Relaxed structures from a DFT study of one He atom on free-standing graphene with a Stone-Wales defect

They can include metastable forms, forms that only their symmetry keeps from distorting, and reference structures, such as a clean host or a free molecule. Many lattices were held, and may come from another functional. Learned potentials proposed many of the starting structures, and made any amorphous part.

A sheet (72 C and 1 He atoms), relaxed in r2SCAN+rVV10:
73
Lattice="14.7365 0 0 -7.3683 12.7622 0 0 0 14" pbc="T T F"
C 6.706 8.716 4.449
C 6.649 10.09 4.391
C 4.195 10.166 4.45
C 5.414 10.803 4.392
C 5.474 8.047 4.526
C 4.232 8.765 4.527
C 7.963 8.095 4.635
C 3.029 10.944 4.636
C 7.731 10.925 4.626
C 5.596 12.157 4.627
C 11.804 0.253 4.806
C 6.773 5.983 4.841
C 5.52 6.674 4.775
C 8 6.682 4.771
C 3.02 8.118 4.775
C 1.795 8.857 4.841
C 9.138 8.89 4.76
C -5.683 10.349 4.805
C 1.787 10.269 4.771
C 7.057 12.222 4.794
C 3.13 12.359 4.76
C 9.261 0.32 4.909
C 9.237 5.988 4.903
C -4.353 8.18 4.908
C 0.568 10.993 4.903
C 9.293 1.732 4.993
C 11.816 1.686 5.022
C 10.557 2.413 5.023
C 8.039 3.867 5.024
C 6.801 4.582 5.024
C 9.272 4.565 4.985
C 4.304 6.023 5.025
C 3.065 6.739 5.025
C 10.435 6.738 4.954
C 0.567 8.181 5.024
C -3.146 8.914 4.992
C -0.67 8.895 5.023
C -3.188 10.349 5.022
C -0.682 10.312 4.985
C -4.448 11.076 5.022
C 0.618 12.406 4.955
C 6.751 0.357 5.092
C 6.8 1.769 5.143
C 8.051 2.45 5.061
C 10.514 3.849 5.053
C 11.721 4.582 5.137
C -3.067 6.025 5.091
C -1.868 6.774 5.143
C -1.903 8.197 5.061
C -1.924 11.03 5.053
C -1.892 12.442 5.137
C 0.312 0.54 5.247
C 13.051 2.414 5.238
C 5.574 3.905 5.208
C 0.595 6.779 5.208
C -4.435 12.51 5.238
C 4.239 0.403 5.285
C 5.581 2.493 5.276
C -1.77 3.873 5.285
C 4.348 4.644 5.275
C -0.632 6.08 5.276
C 1.848 6.088 5.275
C 1.773 0.605 5.416
C -0.362 1.838 5.416
C 4.34 1.818 5.411
C -0.595 4.667 5.411
C 3.136 3.997 5.522
C 1.894 4.715 5.522
C 3.173 2.596 5.598
C 0.662 4.046 5.598
C 1.954 1.959 5.653
C 0.719 2.672 5.653
He 6.801 10.755 9.609

A sheet (72 C and 1 He atoms), relaxed in r2SCAN+rVV10:
73
Lattice="14.7365 0 0 -7.3683 12.7622 0 0 0 14" pbc="T T F"
C 6.706 8.716 5.307
C 6.648 10.09 5.255
C 4.195 10.166 5.308
C 5.414 10.803 5.255
C 5.474 8.047 5.379
C 4.231 8.764 5.379
C 7.963 8.095 5.493
C 3.028 10.944 5.495
C 7.73 10.924 5.493
C 5.595 12.156 5.495
C 5.52 6.674 5.625
C 8 6.682 5.627
C 3.019 8.117 5.626
C 9.138 8.89 5.621
C 1.787 10.269 5.628
C 3.129 12.359 5.622
C 11.803 0.252 5.671
C 6.773 5.982 5.694
C 1.794 8.857 5.695
C -5.684 10.348 5.67
C 7.056 12.221 5.663
C 9.26 0.32 5.77
C 9.271 4.565 5.843
C 9.236 5.988 5.761
C 10.434 6.737 5.814
C -4.354 8.18 5.769
C -0.683 10.312 5.844
C 0.567 10.993 5.762
C 0.617 12.405 5.815
C 9.292 1.732 5.854
C 11.815 1.686 5.886
C 8.05 2.45 5.92
C 10.556 2.413 5.885
C 10.514 3.848 5.913
C 8.038 3.867 5.88
C 6.801 4.581 5.878
C 4.303 6.023 5.875
C 3.064 6.738 5.875
C -1.904 8.197 5.92
C 0.567 8.18 5.879
C -3.147 8.914 5.854
C -0.671 8.895 5.881
C -3.189 10.349 5.885
C -1.925 11.03 5.914
C -4.448 11.076 5.886
C 6.75 0.356 5.951
C 6.8 1.769 6.002
C 11.721 4.582 5.998
C -3.067 6.024 5.951
C -1.869 6.774 6.002
C -1.893 12.442 5.998
C 4.238 0.403 6.146
C 0.312 0.54 6.115
C 13.051 2.413 6.102
C 5.581 2.493 6.133
C -1.77 3.872 6.146
C 5.573 3.905 6.061
C 4.348 4.644 6.126
C -0.632 6.08 6.133
C 1.848 6.087 6.127
C 0.595 6.779 6.062
C -4.436 12.509 6.102
C 1.772 0.605 6.28
C -0.362 1.838 6.281
C 4.339 1.818 6.269
C -0.596 4.667 6.27
C 3.136 3.998 6.377
C 1.894 4.715 6.377
C 1.954 1.959 6.514
C 3.173 2.596 6.455
C 0.72 2.672 6.515
C 0.662 4.046 6.456
He 8.227 11.27 8.745

A sheet (72 C and 1 He atoms), relaxed in r2SCAN+rVV10:
73
Lattice="14.7365 0 0 -7.3683 12.7622 0 0 0 14" pbc="T T F"
He -5.636 12.514 5.187
C 6.706 8.716 7.611
C 6.648 10.09 7.553
C 4.195 10.166 7.611
C 5.414 10.803 7.553
C 5.474 8.047 7.689
C 4.232 8.764 7.689
C 7.963 8.095 7.796
C 3.028 10.944 7.797
C 7.73 10.924 7.787
C 5.595 12.157 7.787
C 5.52 6.675 7.939
C 8 6.683 7.933
C 3.02 8.118 7.939
C 9.138 8.89 7.92
C 1.787 10.269 7.933
C 3.129 12.359 7.921
C 11.803 0.253 7.966
C 6.773 5.983 8.004
C 1.795 8.857 8.004
C -5.683 10.349 7.965
C 7.056 12.222 7.953
C 9.26 0.32 8.069
C 9.272 4.565 8.147
C 9.237 5.989 8.064
C 10.435 6.738 8.115
C -4.353 8.18 8.068
C -0.683 10.312 8.146
C 0.568 10.994 8.064
C 0.617 12.406 8.115
C 9.293 1.732 8.154
C 11.816 1.686 8.181
C 10.557 2.413 8.183
C 8.051 2.45 8.223
C 10.514 3.849 8.213
C 8.039 3.867 8.186
C 6.801 4.582 8.188
C 4.304 6.024 8.191
C 3.065 6.739 8.191
C -1.903 8.198 8.222
C 0.567 8.181 8.188
C -3.146 8.914 8.152
C -0.67 8.895 8.185
C -3.189 10.349 8.181
C -1.925 11.03 8.212
C -4.448 11.076 8.18
C 6.751 0.357 8.252
C 6.8 1.769 8.305
C 11.721 4.582 8.297
C -3.067 6.025 8.252
C -1.868 6.774 8.305
C -1.893 12.442 8.297
C 4.238 0.404 8.445
C 0.312 0.541 8.403
C 13.051 2.414 8.397
C 5.581 2.493 8.439
C -1.77 3.873 8.445
C 5.574 3.905 8.372
C 4.348 4.645 8.441
C -0.632 6.08 8.439
C 1.848 6.088 8.44
C 0.595 6.78 8.372
C -4.435 12.51 8.396
C 1.773 0.606 8.573
C -0.362 1.838 8.573
C 4.34 1.818 8.573
C -0.595 4.668 8.573
C 3.136 3.998 8.688
C 1.894 4.715 8.688
C 1.954 1.959 8.813
C 3.173 2.596 8.761
C 0.719 2.672 8.813
C 0.662 4.046 8.76
